Relaxed structures from a DFT study of Ti at the coincidence interface of Mo(110) with Ru(0001)

They can include metastable forms and reference structures, such as a clean host or a free molecule. Learned potentials proposed many of the starting structures, and made any amorphous part.

A periodic cell (Mo89Ru64Ti), relaxed in r2SCAN with the first 31 atoms held:
154
Lattice="-5.4571 -7.7175 0 11.8238 -2.5725 0 -0.0549 -0.0776 21.9907" pbc="T T T"
Ru -0.762 -8.306 18.39
Ru -5.352 -7.652 18.4
Ru 6.519 -7.525 18.443
Ru 1.784 -7.045 18.424
Ru 4.373 -6.079 18.427
Ru -0.421 -5.485 18.424
Ru 6.842 -4.699 18.4
Ru 9.372 -3.754 18.443
Ru 4.514 -3.25 18.439
Ru -0.374 -2.723 18.427
Ru 2.247 -1.646 18.439
Ru 4.053 -8.742 18.524
Ru -2.884 -6.584 18.488
Ru 9.046 -6.485 18.524
Ru 7.026 -2.016 18.488
Ru 2.083 -4.283 18.559
Mo -3.232 -7.916 20.695
Mo 2.267 -7.928 20.73
Mo 4.991 -7.882 20.741
Mo 7.729 -7.918 20.704
Mo -0.415 -7.815 20.73
Mo 1.317 -5.367 20.724
Mo 6.768 -5.431 20.709
Mo -1.415 -5.324 20.73
Mo 4.039 -5.251 20.724
Mo 9.545 -5.314 20.741
Mo 0.518 -2.761 20.724
Mo 5.887 -2.788 20.695
Mo 11.262 -2.821 20.709
Mo 3.181 -2.73 20.727
Mo 8.598 -2.744 20.704
Mo 1.393 -9.12 0.947
Mo -2.251 -6.544 0.947
Mo 1.393 -1.394 0.95
Mo 4.115 -9.125 0.955
Mo 6.844 -9.128 0.952
Mo 5.937 -6.551 0.963
Mo 0.487 -6.538 0.978
Mo 3.208 -6.537 0.964
Mo 8.661 -6.55 0.958
Mo -0.421 -3.972 0.963
Mo 2.304 -3.964 0.969
Mo 5.033 -3.969 0.951
Mo 7.75 -3.98 0.951
Mo 10.481 -3.977 0.963
Mo 4.126 -1.388 0.951
Mo -3.159 -7.832 3.186
Mo -0.428 -7.829 3.177
Mo 2.299 -7.833 3.18
Mo 5.026 -7.835 3.185
Mo 7.753 -7.836 3.181
Mo -1.342 -5.258 3.18
Mo 1.39 -5.256 3.186
Mo 4.12 -5.257 3.182
Mo 6.842 -5.264 3.174
Mo 9.574 -5.264 3.184
Mo 0.479 -2.682 3.186
Mo 3.21 -2.683 3.181
Mo 5.934 -2.687 3.181
Mo 8.662 -2.692 3.181
Mo 11.39 -2.692 3.171
Mo 1.386 -9.119 5.403
Mo 4.115 -9.122 5.404
Mo 6.844 -9.121 5.412
Mo -2.248 -6.549 5.402
Mo 0.477 -6.543 5.409
Mo 3.206 -6.542 5.409
Mo 5.929 -6.547 5.408
Mo 8.66 -6.548 5.402
Mo -0.428 -3.973 5.414
Mo 2.299 -3.969 5.412
Mo 5.027 -3.975 5.41
Mo 7.747 -3.976 5.406
Mo 10.479 -3.98 5.416
Mo 1.384 -1.399 5.409
Mo 4.118 -1.398 5.414
Mo -3.163 -7.838 7.637
Mo -0.427 -7.829 7.61
Mo 2.301 -7.834 7.628
Mo 5.013 -7.839 7.617
Mo 7.748 -7.847 7.618
Mo 1.396 -5.255 7.628
Mo 4.109 -5.254 7.64
Mo 6.846 -5.28 7.643
Mo 9.566 -5.267 7.626
Mo -1.357 -5.249 7.641
Mo 0.481 -2.686 7.645
Mo 3.208 -2.678 7.643
Mo 5.926 -2.686 7.638
Mo 8.65 -2.69 7.624
Mo 11.377 -2.699 7.633
Mo 6.847 -9.131 9.838
Mo 5.907 -6.653 9.843
Mo 0.45 -6.574 9.823
Mo 7.721 -3.964 9.835
Mo 1.408 -9.174 9.862
Mo 4.117 -9.088 9.864
Mo -2.296 -6.567 9.854
Mo 3.202 -6.491 9.867
Ti 8.69 -6.535 9.91
Mo 2.295 -3.972 9.892
Mo 5.007 -3.99 9.881
Mo 10.373 -3.998 9.853
Mo -0.351 -3.949 9.868
Mo 1.377 -1.425 9.882
Mo 4.172 -1.3 9.851
Ru 8.087 -7.763 12.034
Ru 1.165 -5.595 12.036
Ru 8.628 -2.355 12.036
Ru 5.667 -8.87 12.148
Ru 0.819 -8.3 12.143
Ru -3.87 -7.837 12.102
Ru -1.291 -6.813 12.147
Ru 3.655 -4.59 12.132
Ru -1.244 -4.08 12.146
Ru 6.173 -3.365 12.111
Ru 1.281 -2.906 12.14
Ru 3.393 -7.344 12.166
Ru 5.877 -6.002 12.182
Ru 8.401 -4.994 12.158
Ru 3.748 -1.929 12.154
Ru -0.799 -1.298 12.189
Ru -0.731 -8.267 14.227
Ru 6.563 -7.542 14.246
Ru 1.803 -7.068 14.228
Ru -2.933 -6.582 14.245
Ru -0.448 -5.48 14.23
Ru 9.341 -3.718 14.248
Ru 7.045 -2.063 14.243
Ru 6.383 -10.26 14.255
Ru 4.072 -8.74 14.286
Ru 9.046 -6.468 14.278
Ru 4.302 -5.999 14.254
Ru 6.84 -4.797 14.261
Ru 2.051 -4.331 14.266
Ru 4.548 -3.273 14.253
Ru -0.269 -2.772 14.259
Ru 2.214 -1.621 14.252
Ru 5.649 -8.838 16.343
Ru 0.872 -8.358 16.329
Ru -3.828 -7.88 16.303
Ru 8.142 -7.753 16.318
Ru 3.37 -7.286 16.349
Ru -1.357 -6.783 16.326
Ru 5.917 -6.09 16.337
Ru 1.146 -5.611 16.293
Ru 8.426 -5.015 16.342
Ru 3.626 -4.56 16.336
Ru -1.179 -4.071 16.348
Ru 6.12 -3.338 16.303
Ru 1.31 -2.921 16.337
Ru 8.614 -2.299 16.322
Ru 3.809 -1.841 16.308
Ru -0.898 -1.272 16.338

A periodic cell (Mo89Ru64Ti), relaxed in r2SCAN with the first 31 atoms held:
154
Lattice="-5.4571 -7.7175 0 11.8238 -2.5725 0 -0.0549 -0.0776 21.9907" pbc="T T T"
Ru -0.762 -8.306 18.39
Ru -5.352 -7.652 18.4
Ru 6.519 -7.525 18.443
Ru 1.784 -7.045 18.424
Ru 4.373 -6.079 18.427
Ru -0.421 -5.485 18.424
Ru 6.842 -4.699 18.4
Ru 9.372 -3.754 18.443
Ru 4.514 -3.25 18.439
Ru -0.374 -2.723 18.427
Ru 2.247 -1.646 18.439
Ru 4.053 -8.742 18.524
Ru -2.884 -6.584 18.488
Ru 9.046 -6.485 18.524
Ru 7.026 -2.016 18.488
Ru 2.083 -4.283 18.559
Mo -3.232 -7.916 20.695
Mo 2.267 -7.928 20.73
Mo 4.991 -7.882 20.741
Mo 7.729 -7.918 20.704
Mo -0.415 -7.815 20.73
Mo 1.317 -5.367 20.724
Mo 6.768 -5.431 20.709
Mo -1.415 -5.324 20.73
Mo 4.039 -5.251 20.724
Mo 9.545 -5.314 20.741
Mo 0.518 -2.761 20.724
Mo 5.887 -2.788 20.695
Mo 11.262 -2.821 20.709
Mo 3.181 -2.73 20.727
Mo 8.598 -2.744 20.704
Mo 1.395 -9.118 0.948
Mo -2.25 -6.543 0.946
Mo 7.75 -3.978 0.948
Mo 4.117 -9.124 0.956
Mo 6.845 -9.127 0.953
Mo 5.938 -6.551 0.963
Mo 0.488 -6.536 0.979
Mo 3.208 -6.537 0.963
Mo 8.662 -6.549 0.957
Mo -0.418 -3.971 0.961
Mo 2.305 -3.963 0.969
Mo 5.036 -3.969 0.951
Mo 10.482 -3.977 0.964
Mo 1.393 -1.392 0.952
Mo 4.128 -1.388 0.95
Mo -3.155 -7.833 3.183
Mo -0.426 -7.826 3.177
Mo 2.303 -7.832 3.18
Mo 5.026 -7.831 3.182
Mo 7.756 -7.835 3.181
Mo -1.342 -5.255 3.182
Mo 1.393 -5.255 3.186
Mo 4.122 -5.255 3.181
Mo 6.847 -5.264 3.177
Mo 9.577 -5.26 3.177
Mo 0.482 -2.68 3.185
Mo 3.214 -2.681 3.18
Mo 5.937 -2.685 3.181
Mo 8.666 -2.69 3.181
Mo 11.393 -2.689 3.176
Mo 1.389 -9.117 5.401
Mo 4.118 -9.116 5.404
Mo 6.844 -9.122 5.404
Mo 8.663 -6.55 5.41
Mo -2.247 -6.548 5.405
Mo 0.48 -6.541 5.404
Mo 3.211 -6.541 5.414
Mo 5.931 -6.547 5.407
Mo -0.427 -3.968 5.412
Mo 2.303 -3.967 5.413
Mo 5.03 -3.973 5.407
Mo 7.753 -3.975 5.406
Mo 10.484 -3.975 5.417
Mo 1.392 -1.397 5.408
Mo 4.121 -1.396 5.418
Mo -3.173 -7.822 7.65
Mo -0.422 -7.829 7.608
Mo 2.297 -7.826 7.625
Mo 5.034 -7.843 7.633
Mo 7.758 -7.828 7.614
Mo -1.337 -5.251 7.628
Mo 4.116 -5.253 7.639
Mo 6.843 -5.269 7.63
Mo 9.572 -5.262 7.62
Mo 1.393 -5.247 7.631
Mo 0.486 -2.684 7.643
Mo 3.219 -2.68 7.64
Mo 5.937 -2.688 7.642
Mo 8.653 -2.685 7.621
Mo 11.384 -2.698 7.63
Mo 0.446 -6.572 9.823
Mo 7.737 -3.989 9.842
Mo 10.383 -3.987 9.84
Mo 1.408 -9.173 9.862
Ti 6.847 -9.162 9.892
Mo 4.092 -9.075 9.852
Mo 5.938 -6.629 9.854
Mo -2.267 -6.537 9.853
Mo 3.202 -6.491 9.868
Mo 8.687 -6.539 9.863
Mo 2.296 -3.976 9.891
Mo 5.014 -4.006 9.877
Mo -0.374 -3.941 9.871
Mo 1.404 -1.442 9.88
Mo 4.174 -1.304 9.852
Ru 8.089 -7.763 12.034
Ru 1.157 -5.592 12.036
Ru 8.629 -2.362 12.032
Ru 5.644 -8.847 12.137
Ru 0.816 -8.305 12.143
Ru -3.853 -7.855 12.109
Ru 3.65 -4.592 12.133
Ru 6.169 -3.366 12.103
Ru 1.274 -2.91 12.14
Ru 3.392 -7.348 12.164
Ru -1.297 -6.818 12.153
Ru 5.862 -6.016 12.203
Ru 8.387 -5.007 12.156
Ru -1.248 -4.079 12.16
Ru 3.745 -1.929 12.153
Ru -0.792 -1.29 12.17
Ru 6.384 -10.258 14.247
Ru -0.73 -8.269 14.233
Ru 6.564 -7.547 14.249
Ru 1.798 -7.068 14.227
Ru -2.937 -6.585 14.246
Ru -0.447 -5.48 14.229
Ru 9.342 -3.72 14.242
Ru 7.043 -2.064 14.24
Ru 4.077 -8.745 14.283
Ru 9.04 -6.471 14.282
Ru 4.294 -5.997 14.264
Ru 6.837 -4.792 14.259
Ru 2.049 -4.332 14.266
Ru 4.547 -3.275 14.252
Ru -0.275 -2.769 14.254
Ru 2.211 -1.621 14.252
Ru 5.65 -8.84 16.342
Ru 0.873 -8.36 16.33
Ru -3.83 -7.88 16.303
Ru 8.142 -7.755 16.322
Ru 3.368 -7.289 16.348
Ru -1.358 -6.783 16.327
Ru 5.916 -6.09 16.34
Ru 1.144 -5.611 16.293
Ru 8.426 -5.014 16.34
Ru 3.624 -4.559 16.339
Ru -1.179 -4.071 16.349
Ru 6.12 -3.337 16.302
Ru 1.306 -2.92 16.335
Ru 8.614 -2.301 16.318
Ru 3.808 -1.842 16.308
Ru -0.898 -1.269 16.335

A slab (Mo89Ru64Ti), relaxed in r2SCAN with the first 31 atoms held:
154
Lattice="-5.4571 -7.7175 0 11.8238 -2.5725 0 0 0 32.57" pbc="T T F"
Ru -0.761 -8.306 12.695
Ru -5.352 -7.652 12.705
Ru 6.519 -7.525 12.748
Ru 1.785 -7.045 12.729
Ru 4.373 -6.079 12.733
Ru -0.421 -5.485 12.729
Ru 6.843 -4.699 12.705
Ru 9.372 -3.754 12.748
Ru 4.515 -3.25 12.744
Ru -0.373 -2.723 12.733
Ru 2.247 -1.647 12.744
Ru 4.053 -8.742 12.829
Ru -2.884 -6.584 12.793
Ru 9.047 -6.485 12.829
Ru 7.027 -2.016 12.793
Ru 2.083 -4.283 12.865
Mo -3.232 -7.916 15
Mo 2.268 -7.928 15.035
Mo 4.991 -7.882 15.046
Mo 7.729 -7.918 15.009
Mo -0.414 -7.815 15.035
Mo 1.317 -5.367 15.029
Mo 6.769 -5.432 15.014
Mo -1.415 -5.324 15.035
Mo 4.04 -5.251 15.029
Mo 9.545 -5.314 15.046
Mo 0.519 -2.761 15.029
Mo 5.887 -2.788 15
Mo 11.263 -2.821 15.014
Mo 3.182 -2.73 15.032
Mo 8.598 -2.745 15.009
Ru 5.663 -8.871 6.51
Ru 0.883 -8.382 6.509
Ru -3.888 -7.896 6.504
Ru 8.157 -7.74 6.501
Ru 3.387 -7.262 6.51
Ru -1.378 -6.782 6.509
Ru 5.892 -6.131 6.517
Ru 1.119 -5.647 6.506
Ru 8.392 -5.009 6.512
Ru 3.621 -4.539 6.5
Ru -1.158 -4.049 6.51
Ru 10.896 -3.881 6.517
Ru 6.125 -3.402 6.503
Ru 1.332 -2.921 6.5
Ru 8.626 -2.281 6.501
Ru 3.841 -1.798 6.5
Ru 4.069 -8.707 8.544
Ru -0.704 -8.227 8.518
Ru 6.581 -7.569 8.536
Ru 1.802 -7.082 8.524
Ru -2.963 -6.594 8.53
Ru 4.302 -5.974 8.529
Ru -0.46 -5.482 8.524
Ru 6.815 -4.826 8.519
Ru 2.04 -4.347 8.531
Ru -2.748 -3.888 8.544
Ru 9.312 -3.711 8.536
Ru 4.53 -3.246 8.519
Ru -0.248 -2.756 8.528
Ru 11.819 -2.577 8.519
Ru 7.045 -2.095 8.53
Ru 2.246 -1.632 8.519
Ru 5.651 -8.851 10.637
Ru 0.877 -8.367 10.634
Ru -3.839 -7.895 10.604
Ru 8.15 -7.749 10.628
Ru 3.374 -7.274 10.642
Ru -1.365 -6.781 10.634
Ru 5.911 -6.1 10.632
Ru 1.142 -5.616 10.608
Ru 8.412 -5.015 10.636
Ru 3.626 -4.55 10.639
Ru -1.166 -4.063 10.642
Ru 6.11 -3.354 10.604
Ru 1.317 -2.92 10.639
Ru 8.619 -2.291 10.628
Ru 3.819 -1.828 10.597
Ru -0.905 -1.281 10.631
Mo 6.792 -9.203 17.245
Mo -2.302 -6.62 17.244
Mo 8.609 -6.624 17.25
Mo 7.701 -4.057 17.246
Mo 4.982 -4.046 17.246
Mo 4.075 -1.465 17.245
Mo 6.797 -1.479 17.244
Mo 4.066 -9.2 17.252
Mo 0.435 -6.617 17.271
Mo 3.155 -6.613 17.259
Mo 5.888 -6.627 17.256
Mo 10.431 -4.053 17.254
Mo -0.472 -4.049 17.259
Mo 2.252 -4.042 17.261
Mo 1.342 -1.471 17.25
Mo -3.209 -7.909 19.477
Mo -0.481 -7.904 19.472
Mo 2.252 -7.911 19.472
Mo 4.977 -7.908 19.472
Mo 7.708 -7.914 19.474
Mo -1.393 -5.333 19.466
Mo 1.337 -5.334 19.483
Mo 4.07 -5.332 19.469
Mo 6.794 -5.34 19.467
Mo 9.529 -5.336 19.477
Mo 0.433 -2.759 19.475
Mo 3.163 -2.759 19.474
Mo 5.887 -2.763 19.472
Mo 8.613 -2.765 19.468
Mo 11.34 -2.766 19.469
Mo 1.337 -9.195 21.696
Mo 4.07 -9.195 21.704
Mo 6.792 -9.192 21.701
Mo -2.298 -6.625 21.711
Mo 0.428 -6.62 21.7
Mo 3.16 -6.621 21.702
Mo 5.885 -6.622 21.697
Mo 8.616 -6.621 21.701
Mo -0.479 -4.047 21.716
Mo 2.253 -4.05 21.701
Mo 4.979 -4.048 21.702
Mo 7.707 -4.049 21.7
Mo 10.434 -4.047 21.7
Mo 1.338 -1.474 21.697
Mo 4.069 -1.48 21.704
Mo -3.209 -7.902 23.937
Mo -0.477 -7.91 23.942
Mo 2.247 -7.906 23.941
Mo 4.976 -7.91 23.939
Mo 7.704 -7.906 23.939
Mo -1.389 -5.335 23.943
Mo 1.342 -5.335 23.942
Mo 4.069 -5.334 23.939
Mo 6.799 -5.337 23.941
Mo 9.522 -5.334 23.943
Mo 0.431 -2.767 23.938
Mo 5.89 -2.765 23.938
Mo 8.613 -2.76 23.936
Mo 11.363 -2.776 23.96
Mo 3.141 -2.749 23.957
Mo 1.345 -9.185 26.062
Mo 4.073 -9.198 26.066
Mo 6.787 -9.157 26.069
Mo -2.316 -6.633 26.059
Mo 0.427 -6.622 26.066
Mo 3.146 -6.621 26.057
Mo 5.901 -6.622 26.058
Mo 8.62 -6.619 26.066
Mo 2.257 -4.087 26.07
Mo 7.701 -4.058 26.061
Mo 10.398 -4.05 26.066
Mo -0.462 -4.036 26.059
Mo 4.972 -4.043 26.064
Mo 4.105 -1.474 26.064
Ti 1.34 -1.477 26.176

A slab (Mo89Ru64Ti), relaxed in r2SCAN with the first 31 atoms held:
154
Lattice="-5.4571 -7.7175 0 11.8238 -2.5725 0 0 0 32.57" pbc="T T F"
Ru -0.761 -8.306 12.695
Ru -5.352 -7.652 12.705
Ru 6.519 -7.525 12.748
Ru 1.785 -7.045 12.729
Ru 4.373 -6.079 12.733
Ru -0.421 -5.485 12.729
Ru 6.843 -4.699 12.705
Ru 9.372 -3.754 12.748
Ru 4.515 -3.25 12.744
Ru -0.373 -2.723 12.733
Ru 2.247 -1.647 12.744
Ru 4.053 -8.742 12.829
Ru -2.884 -6.584 12.793
Ru 9.047 -6.485 12.829
Ru 7.027 -2.016 12.793
Ru 2.083 -4.283 12.865
Mo -3.232 -7.916 15
Mo 2.268 -7.928 15.035
Mo 4.991 -7.882 15.046
Mo 7.729 -7.918 15.009
Mo -0.414 -7.815 15.035
Mo 1.317 -5.367 15.029
Mo 6.769 -5.432 15.014
Mo -1.415 -5.324 15.035
Mo 4.04 -5.251 15.029
Mo 9.545 -5.314 15.046
Mo 0.519 -2.761 15.029
Mo 5.887 -2.788 15
Mo 11.263 -2.821 15.014
Mo 3.182 -2.73 15.032
Mo 8.598 -2.745 15.009
Ru 5.663 -8.872 6.51
Ru 0.883 -8.382 6.509
Ru -3.888 -7.896 6.503
Ru 8.157 -7.74 6.501
Ru 3.387 -7.262 6.51
Ru -1.378 -6.783 6.509
Ru 5.892 -6.131 6.517
Ru 1.119 -5.647 6.505
Ru 8.392 -5.009 6.511
Ru 3.622 -4.539 6.5
Ru -1.158 -4.049 6.509
Ru 10.896 -3.881 6.516
Ru 6.125 -3.402 6.502
Ru 1.332 -2.921 6.5
Ru 8.626 -2.281 6.501
Ru 3.842 -1.798 6.5
Ru 4.069 -8.708 8.543
Ru -0.704 -8.227 8.517
Ru 6.581 -7.569 8.536
Ru 1.802 -7.083 8.523
Ru -2.963 -6.595 8.529
Ru 4.302 -5.974 8.529
Ru -0.46 -5.483 8.523
Ru 6.815 -4.826 8.518
Ru 2.04 -4.348 8.53
Ru -2.748 -3.888 8.543
Ru 9.313 -3.712 8.536
Ru 4.531 -3.246 8.519
Ru -0.248 -2.756 8.528
Ru 7.045 -2.095 8.529
Ru 2.247 -1.632 8.518
Ru -0.004 -0.005 8.518
Ru 5.651 -8.851 10.637
Ru 0.877 -8.368 10.634
Ru -3.838 -7.895 10.604
Ru 8.15 -7.75 10.628
Ru 3.374 -7.274 10.642
Ru -1.365 -6.781 10.634
Ru 5.911 -6.1 10.631
Ru 1.142 -5.616 10.607
Ru 8.411 -5.015 10.636
Ru 3.626 -4.55 10.639
Ru -1.166 -4.063 10.642
Ru 6.11 -3.354 10.603
Ru 1.318 -2.92 10.638
Ru 8.619 -2.291 10.628
Ru 3.819 -1.828 10.597
Ru -0.905 -1.281 10.631
Mo 6.793 -9.204 17.246
Mo -2.303 -6.62 17.243
Mo 7.699 -4.057 17.244
Mo 4.982 -4.046 17.247
Mo 1.341 -1.47 17.245
Mo 4.075 -1.465 17.246
Mo 6.799 -1.48 17.243
Mo 4.066 -9.2 17.253
Mo 0.435 -6.618 17.274
Mo 3.156 -6.615 17.258
Mo 5.886 -6.627 17.255
Mo 8.609 -6.625 17.253
Mo 10.432 -4.053 17.257
Mo -0.472 -4.049 17.259
Mo 2.251 -4.042 17.262
Mo -3.208 -7.907 19.48
Mo -0.476 -7.907 19.467
Mo 2.253 -7.913 19.474
Mo 4.978 -7.909 19.474
Mo 7.703 -7.91 19.47
Mo -1.394 -5.334 19.47
Mo 1.341 -5.339 19.479
Mo 4.069 -5.333 19.471
Mo 6.793 -5.339 19.469
Mo 9.521 -5.334 19.473
Mo 0.431 -2.763 19.478
Mo 3.161 -2.759 19.474
Mo 5.887 -2.764 19.473
Mo 8.612 -2.766 19.47
Mo 11.341 -2.768 19.47
Mo 4.071 -9.197 21.705
Mo 6.793 -9.194 21.703
Mo -2.299 -6.628 21.687
Mo 0.426 -6.621 21.702
Mo 3.163 -6.626 21.705
Mo 5.881 -6.619 21.7
Mo 8.616 -6.623 21.703
Mo 2.251 -4.051 21.702
Mo 10.433 -4.05 21.7
Mo -0.479 -4.047 21.692
Mo 4.977 -4.049 21.703
Mo 7.703 -4.048 21.703
Mo 1.338 -1.475 21.701
Mo 4.068 -1.479 21.703
Mo 6.798 -1.481 21.7
Mo -3.202 -7.9 23.939
Mo -0.481 -7.916 23.94
Mo 2.247 -7.908 23.947
Mo 4.984 -7.912 23.95
Mo 7.699 -7.911 23.937
Ti -1.39 -5.337 23.924
Mo 1.345 -5.334 23.94
Mo 4.059 -5.335 23.95
Mo 6.798 -5.338 23.948
Mo 9.523 -5.332 23.941
Mo 0.422 -2.773 23.94
Mo 3.155 -2.761 23.944
Mo 5.882 -2.757 23.948
Mo 8.619 -2.771 23.947
Mo 11.347 -2.767 23.947
Mo 1.343 -9.195 26.066
Mo 4.072 -9.198 26.066
Mo 6.806 -9.201 26.07
Mo -2.309 -6.635 26.082
Mo 0.407 -6.61 26.055
Mo 3.16 -6.626 26.066
Mo 5.885 -6.621 26.068
Mo 8.638 -6.636 26.055
Mo 7.702 -4.052 26.066
Mo 10.444 -4.058 26.069
Mo -0.472 -4.038 26.083
Mo 2.235 -4.046 26.072
Mo 4.972 -4.047 26.064
Mo 1.34 -1.479 26.071
Mo 4.056 -1.47 26.069

A slab (Mo90Ru64Ti), relaxed in r2SCAN with the first 31 atoms held:
155
Lattice="-5.4571 -7.7175 0 11.8238 -2.5725 0 0 0 32.57" pbc="T T F"
Ru -0.761 -8.306 12.695
Ru -5.352 -7.652 12.705
Ru 6.519 -7.525 12.748
Ru 1.785 -7.045 12.729
Ru 4.373 -6.079 12.733
Ru -0.421 -5.485 12.729
Ru 6.843 -4.699 12.705
Ru 9.372 -3.754 12.748
Ru 4.515 -3.25 12.744
Ru -0.373 -2.723 12.733
Ru 2.247 -1.647 12.744
Ru 4.053 -8.742 12.829
Ru -2.884 -6.584 12.793
Ru 9.047 -6.485 12.829
Ru 7.027 -2.016 12.793
Ru 2.083 -4.283 12.865
Mo -3.232 -7.916 15
Mo 2.268 -7.928 15.035
Mo 4.991 -7.882 15.046
Mo 7.729 -7.918 15.009
Mo -0.414 -7.815 15.035
Mo 1.317 -5.367 15.029
Mo 6.769 -5.432 15.014
Mo -1.415 -5.324 15.035
Mo 4.04 -5.251 15.029
Mo 9.545 -5.314 15.046
Mo 0.519 -2.761 15.029
Mo 5.887 -2.788 15
Mo 11.263 -2.821 15.014
Mo 3.182 -2.73 15.032
Mo 8.598 -2.745 15.009
Ti 4.546 -3.241 4.796
Ru 6.228 -3.41 6.448
Ru 5.657 -8.852 6.505
Ru 0.89 -8.367 6.495
Ru -3.87 -7.897 6.5
Ru 8.151 -7.738 6.502
Ru 3.395 -7.262 6.508
Ru -1.386 -6.791 6.507
Ru 5.901 -6.147 6.504
Ru 1.114 -5.646 6.503
Ru 8.391 -4.995 6.508
Ru 3.56 -4.608 6.452
Ru -1.14 -4.046 6.504
Ru 1.315 -2.916 6.489
Ru 8.623 -2.293 6.5
Ru 3.794 -1.711 6.451
Ru -0.926 -1.315 6.516
Ru 4.077 -8.71 8.548
Ru -0.682 -8.227 8.527
Ru 6.584 -7.576 8.535
Ru 1.81 -7.075 8.526
Ru -2.965 -6.593 8.53
Ru 4.322 -5.979 8.542
Ru -0.464 -5.478 8.528
Ru 6.809 -4.84 8.533
Ru 2.026 -4.33 8.544
Ru -2.74 -3.891 8.542
Ru 9.314 -3.711 8.537
Ru 4.531 -3.247 8.52
Ru -0.259 -2.756 8.53
Ru 11.815 -2.571 8.513
Ru 7.04 -2.077 8.542
Ru 2.228 -1.642 8.538
Ru 5.655 -8.853 10.639
Ru 0.879 -8.366 10.645
Ru -3.841 -7.889 10.603
Ru 8.151 -7.749 10.628
Ru 3.374 -7.274 10.641
Ru -1.366 -6.781 10.631
Ru 5.912 -6.098 10.643
Ru 1.142 -5.617 10.607
Ru 8.415 -5.015 10.636
Ru 3.624 -4.551 10.633
Ru -1.168 -4.062 10.646
Ru 10.919 -3.849 10.632
Ru 6.115 -3.354 10.597
Ru 8.62 -2.29 10.628
Ru 3.82 -1.824 10.59
Ru 1.314 -2.92 10.652
Mo 6.792 -9.204 17.246
Mo -2.302 -6.621 17.243
Mo 7.699 -4.057 17.246
Mo 4.982 -4.047 17.247
Mo 1.342 -1.47 17.248
Mo 4.076 -1.466 17.247
Mo 6.798 -1.479 17.243
Mo 4.066 -9.2 17.253
Mo 0.434 -6.617 17.275
Mo 3.156 -6.614 17.257
Mo 5.887 -6.627 17.256
Mo 8.61 -6.626 17.254
Mo 10.431 -4.053 17.256
Mo -0.472 -4.048 17.258
Mo 2.252 -4.043 17.262
Mo -3.208 -7.909 19.474
Mo -0.478 -7.906 19.468
Mo 2.253 -7.912 19.474
Mo 4.978 -7.908 19.474
Mo 7.706 -7.912 19.471
Mo -1.394 -5.334 19.473
Mo 1.34 -5.337 19.479
Mo 4.069 -5.333 19.471
Mo 6.795 -5.34 19.468
Mo 9.526 -5.335 19.474
Mo 0.432 -2.761 19.472
Mo 3.162 -2.759 19.472
Mo 5.888 -2.763 19.474
Mo 8.613 -2.765 19.47
Mo 11.341 -2.767 19.468
Mo 4.07 -9.195 21.702
Mo 6.796 -9.194 21.703
Mo -2.297 -6.624 21.7
Mo 0.43 -6.622 21.702
Mo 3.159 -6.622 21.706
Mo 5.886 -6.622 21.701
Mo 8.614 -6.621 21.703
Mo 10.435 -4.051 21.701
Mo -0.48 -4.049 21.705
Mo 2.25 -4.049 21.703
Mo 4.98 -4.05 21.701
Mo 7.707 -4.049 21.703
Mo 1.338 -1.475 21.701
Mo 4.068 -1.477 21.706
Mo 6.795 -1.477 21.7
Mo -3.208 -7.908 23.946
Mo -0.48 -7.909 23.945
Mo 2.25 -7.908 23.945
Mo 4.978 -7.91 23.946
Mo 7.706 -7.908 23.944
Mo -1.389 -5.336 23.945
Mo 1.34 -5.334 23.946
Mo 4.068 -5.336 23.946
Mo 6.797 -5.335 23.946
Mo 9.524 -5.336 23.945
Mo 0.43 -2.764 23.946
Mo 3.159 -2.763 23.943
Mo 5.888 -2.763 23.946
Mo 8.615 -2.763 23.944
Mo 11.345 -2.762 23.946
Mo 1.34 -9.195 26.067
Mo 4.069 -9.194 26.069
Mo 6.796 -9.194 26.068
Mo -2.299 -6.622 26.067
Mo 0.431 -6.622 26.069
Mo 3.159 -6.622 26.066
Mo 5.889 -6.622 26.068
Mo 8.617 -6.621 26.069
Mo 2.248 -4.051 26.07
Mo 7.707 -4.05 26.068
Mo -0.479 -4.049 26.067
Mo 4.977 -4.049 26.067
Mo 10.434 -4.048 26.068
Mo 1.341 -1.478 26.067
Mo 4.068 -1.476 26.068
